Relaxed structures from a DFT study of S on O's site next to interstitial F in SiO2 (P3221)

They can include metastable forms, forms that only their symmetry keeps from distorting, and reference structures, such as a clean host or a free molecule. Many lattices were held, and may come from another functional. Learned potentials proposed many of the starting structures, and made any amorphous part.

A supercell with the defect (1 F, 47 O, 1 S and 24 Si atoms, net moment 1 μB), relaxed in r2SCAN:
73
Lattice="0 -8.5203 -5.416 0 8.5203 -5.416 9.8384 0 -5.416" pbc="T T T"
O 7.891 0.698 -13.648
O 9.34 3.019 -13.464
O 6.177 -1.22 -13.245
Si 9.653 -4.285 -12.607
Si 7.025 -0.059 -12.512
O 8.681 -3.157 -11.991
O 8.72 5.223 -11.97
O 6.055 0.993 -11.762
O 3.144 -0.597 -11.458
O 8.045 -0.684 -11.426
O 5.582 3.634 -11.336
Si 8.601 -2.061 -10.803
Si 3.716 -1.97 -10.827
Si 8.638 6.393 -10.843
Si 6.158 2.247 -10.735
O 7.715 -5.931 -10.234
O 5.187 -1.722 -10.216
O 7.682 2.447 -10.22
O 2.854 2.634 -10.187
S 0.363 1.035 -9.743
O 7.606 -2.574 -9.633
O 2.748 -2.501 -9.65
O 7.635 5.976 -9.647
O 5.26 1.84 -9.454
Si 1.282 -2.313 -9.008
Si 6.149 -2.23 -9.017
Si 3.748 2.046 -8.96
Si 8.698 1.971 -9.045
Si 6.157 6.232 -9.046
Si 8.1 -6.288 -8.701
O 5.568 4.848 -8.462
O 3.183 0.633 -8.439
O 8.237 0.565 -8.405
O 0.783 -3.689 -8.339
O 5.542 -3.527 -8.311
F 6.93 -5.559 -7.892
O 3.893 -5.476 -7.859
O 6.252 -1.07 -7.904
O 8.752 3.075 -7.858
O 1.346 -1.187 -7.845
O 3.711 3.116 -7.751
Si 2.289 -0.014 -7.257
Si 7.268 -0.015 -7.251
Si 4.717 -4.284 -7.154
Si 0.033 4.266 -7.179
Si 4.694 4.285 -7.226
O 1.656 -7.095 -6.872
O 1.377 1.124 -6.572
O 6.402 1.19 -6.632
O 3.788 5.447 -6.584
O 3.705 -3.197 -6.51
O 8.162 -0.743 -6.111
O 3.292 -0.613 -6.147
O 5.706 3.696 -6.112
O 0.746 -4.831 -5.976
O 0.917 3.673 -5.971
Si 1.474 -6.197 -5.546
Si 6.272 2.321 -5.499
Si 3.752 -1.985 -5.444
Si 1.358 2.234 -5.395
O 0.228 -1.813 -4.763
O 5.236 -1.763 -4.85
O 0.263 6.618 -4.782
O 2.814 2.412 -4.746
O 0.318 1.753 -4.265
O 5.298 1.767 -4.344
O 2.761 -2.343 -4.228
Si 1.301 -2.124 -3.602
Si 3.875 1.949 -3.629
O 3.5 0.5 -3.019
O 0.958 -3.451 -2.786
O 1.321 -0.901 -2.55
Si 2.419 0.073 -1.902

A supercell with the defect (1 F, 47 O, 1 S and 24 Si atoms, net moment 1 μB), relaxed in HSE06:
73
Lattice="0 -8.5203 -5.416 0 8.5203 -5.416 9.8384 0 -5.416" pbc="T T T"
O 7.911 0.708 -13.636
O 9.344 3.035 -13.474
O 6.191 -1.206 -13.26
Si 9.653 -4.284 -12.608
Si 7.038 -0.056 -12.516
O 8.686 -3.16 -11.986
O 8.732 5.215 -11.958
O 6.068 0.987 -11.761
O 3.142 -0.614 -11.467
O 8.049 -0.692 -11.435
O 5.579 3.62 -11.343
Si 8.595 -2.064 -10.805
Si 3.711 -1.978 -10.824
Si 8.637 6.389 -10.843
Si 6.151 2.239 -10.736
O 7.716 -5.944 -10.232
O 5.169 -1.72 -10.197
O 7.664 2.446 -10.206
O 2.833 2.639 -10.172
O 2.732 -2.505 -9.658
S 0.354 1.035 -9.743
O 7.622 5.977 -9.663
O 7.59 -2.575 -9.649
O 5.239 1.829 -9.47
Si 1.276 -2.31 -9.007
Si 6.146 -2.225 -9.016
Si 8.69 1.98 -9.044
Si 3.739 2.052 -8.959
Si 6.155 6.239 -9.049
Si 8.108 -6.283 -8.7
O 5.575 4.862 -8.452
O 3.169 0.647 -8.431
O 8.243 0.579 -8.393
O 0.782 -3.681 -8.33
O 5.553 -3.516 -8.296
F 6.936 -5.559 -7.898
O 3.899 -5.464 -7.874
O 1.349 -1.183 -7.851
O 6.266 -1.064 -7.913
O 8.749 3.088 -7.866
O 3.725 3.123 -7.756
Si 2.288 -0.016 -7.255
Si 4.723 -4.286 -7.155
Si 7.278 -0.016 -7.25
Si 0.04 4.267 -7.178
Si 4.708 4.283 -7.224
O 1.671 -7.101 -6.863
O 1.375 1.108 -6.556
O 6.409 1.176 -6.621
O 3.804 5.434 -6.569
O 3.713 -3.205 -6.506
O 3.296 -0.626 -6.161
O 8.172 -0.753 -6.122
O 5.72 3.683 -6.123
O 0.738 -4.845 -5.985
O 0.927 3.66 -5.985
Si 1.47 -6.201 -5.547
Si 6.276 2.312 -5.499
Si 3.747 -1.991 -5.447
Si 1.354 2.228 -5.394
O 0.212 -1.815 -4.751
O 5.221 -1.764 -4.84
O 0.25 6.621 -4.768
O 2.802 2.401 -4.735
O 5.29 1.771 -4.353
O 0.302 1.765 -4.273
O 2.744 -2.346 -4.247
Si 1.296 -2.118 -3.604
Si 3.875 1.953 -3.63
O 3.515 0.509 -3.007
O 0.96 -3.433 -2.772
O 1.334 -0.888 -2.567
Si 2.43 0.073 -1.903

A supercell with the defect (1 F, 47 O, 1 S and 24 Si atoms, net moment 1 μB), relaxed in PBEsol:
73
Lattice="0 -8.5203 -5.416 0 8.5203 -5.416 9.8384 0 -5.416" pbc="T T T"
O 7.875 0.636 -13.69
O 9.342 2.982 -13.406
O 6.153 -1.26 -13.211
Si 9.634 -4.277 -12.619
Si 7.009 -0.071 -12.514
O 8.657 -3.135 -12.016
O 8.733 5.266 -11.982
O 6.027 0.993 -11.782
O 8.045 -0.654 -11.407
O 3.132 -0.576 -11.427
O 5.609 3.66 -11.344
Si 3.722 -1.964 -10.827
Si 8.609 -2.047 -10.809
Si 6.167 2.252 -10.754
Si 8.649 6.426 -10.834
O 7.733 -5.942 -10.271
O 7.705 2.445 -10.251
O 5.209 -1.709 -10.235
O 2.86 2.646 -10.208
O 7.634 -2.579 -9.621
O 2.767 -2.513 -9.635
S 0.347 1.095 -9.638
O 7.664 5.968 -9.626
O 5.274 1.849 -9.456
Si 8.699 1.965 -9.051
Si 1.29 -2.304 -9.005
Si 6.159 -2.24 -9.026
Si 3.75 2.047 -8.971
Si 6.168 6.214 -9.041
Si 8.138 -6.34 -8.736
O 3.19 0.616 -8.465
O 5.572 4.813 -8.479
O 0.767 -3.697 -8.367
O 5.54 -3.562 -8.359
O 8.229 0.548 -8.419
F 6.947 -5.6 -7.923
O 6.24 -1.098 -7.881
O 8.724 3.071 -7.855
O 3.873 -5.494 -7.83
O 1.345 -1.195 -7.817
O 3.688 3.108 -7.743
Si 2.295 -0.003 -7.257
Si 4.721 -4.284 -7.166
Si 7.252 -0.009 -7.25
Si 0.036 4.273 -7.172
Si 4.683 4.282 -7.227
O 1.582 -7.118 -6.841
O 6.36 1.204 -6.664
O 1.377 1.147 -6.58
O 3.77 5.466 -6.609
O 3.71 -3.176 -6.534
O 8.151 -0.698 -6.08
O 3.311 -0.58 -6.134
O 5.682 3.711 -6.082
O 0.73 -4.807 -5.971
O 0.927 3.712 -5.944
Si 1.445 -6.183 -5.523
Si 6.261 2.318 -5.497
Si 3.772 -1.971 -5.448
Si 1.369 2.254 -5.39
O 5.268 -1.756 -4.86
O 0.256 -1.8 -4.794
O 2.838 2.44 -4.755
O 0.286 6.684 -4.784
O 5.306 1.732 -4.327
O 2.789 -2.343 -4.218
O 0.341 1.75 -4.246
Si 1.31 -2.137 -3.612
Si 3.873 1.941 -3.619
O 3.458 0.49 -3.018
O 0.958 -3.497 -2.836
O 1.293 -0.938 -2.519
Si 2.384 0.065 -1.882

A supercell with the defect (1 F, 47 O, 1 S and 24 Si atoms, net moment 1 μB), relaxed in RPBE:
73
Lattice="0 -8.5203 -5.416 0 8.5203 -5.416 9.8384 0 -5.416" pbc="T T T"
O 7.877 0.631 -13.706
O 9.375 2.961 -13.417
O 6.154 -1.267 -13.204
Si 9.626 -4.276 -12.613
Si 7.011 -0.066 -12.517
O 8.646 -3.117 -12.032
O 8.711 5.259 -12.008
O 6.016 0.999 -11.79
O 3.122 -0.556 -11.411
O 8.057 -0.629 -11.4
O 5.603 3.676 -11.341
Si 3.725 -1.953 -10.824
Si 8.616 -2.035 -10.81
Si 6.165 2.26 -10.755
Si 8.653 6.412 -10.84
O 7.746 -5.934 -10.285
O 7.711 2.456 -10.26
O 5.222 -1.687 -10.247
O 2.858 2.66 -10.2
S 0.348 1.061 -9.684
O 7.646 -2.579 -9.613
O 2.79 -2.523 -9.617
O 7.68 5.945 -9.618
O 5.278 1.843 -9.45
Si 1.299 -2.324 -9.002
Si 6.159 -2.238 -9.028
Si 3.748 2.044 -8.964
Si 8.695 1.962 -9.048
Si 6.177 6.205 -9.04
Si 8.155 -6.34 -8.746
O 3.187 0.603 -8.468
O 5.574 4.8 -8.482
O 0.785 -3.726 -8.363
O 5.519 -3.564 -8.379
O 8.224 0.535 -8.424
F 6.976 -5.577 -7.926
O 6.225 -1.107 -7.864
O 3.855 -5.496 -7.826
O 1.333 -1.209 -7.808
O 8.705 3.069 -7.843
O 3.68 3.101 -7.726
Si 2.288 -0.009 -7.251
Si 4.705 -4.277 -7.169
Si 7.246 -0.013 -7.243
Si 0.036 4.267 -7.179
Si 4.677 4.286 -7.221
O 1.578 -7.092 -6.863
O 6.345 1.207 -6.668
O 1.354 1.14 -6.582
O 3.758 5.48 -6.617
O 3.687 -3.168 -6.536
O 8.155 -0.695 -6.067
O 3.316 -0.564 -6.12
O 5.68 3.729 -6.063
O 0.714 -4.79 -5.944
O 0.919 3.721 -5.931
Si 1.444 -6.174 -5.526
Si 6.262 2.323 -5.495
Si 3.778 -1.964 -5.442
Si 1.364 2.253 -5.389
O 5.287 -1.753 -4.87
O 0.273 -1.788 -4.807
O 2.845 2.444 -4.771
O 0.304 6.648 -4.803
O 5.314 1.723 -4.318
O 2.807 -2.337 -4.196
O 0.346 1.74 -4.232
Si 1.314 -2.134 -3.608
Si 3.871 1.937 -3.622
O 3.454 0.477 -3.026
O 0.966 -3.506 -2.844
O 1.271 -0.939 -2.502
Si 2.374 0.072 -1.88
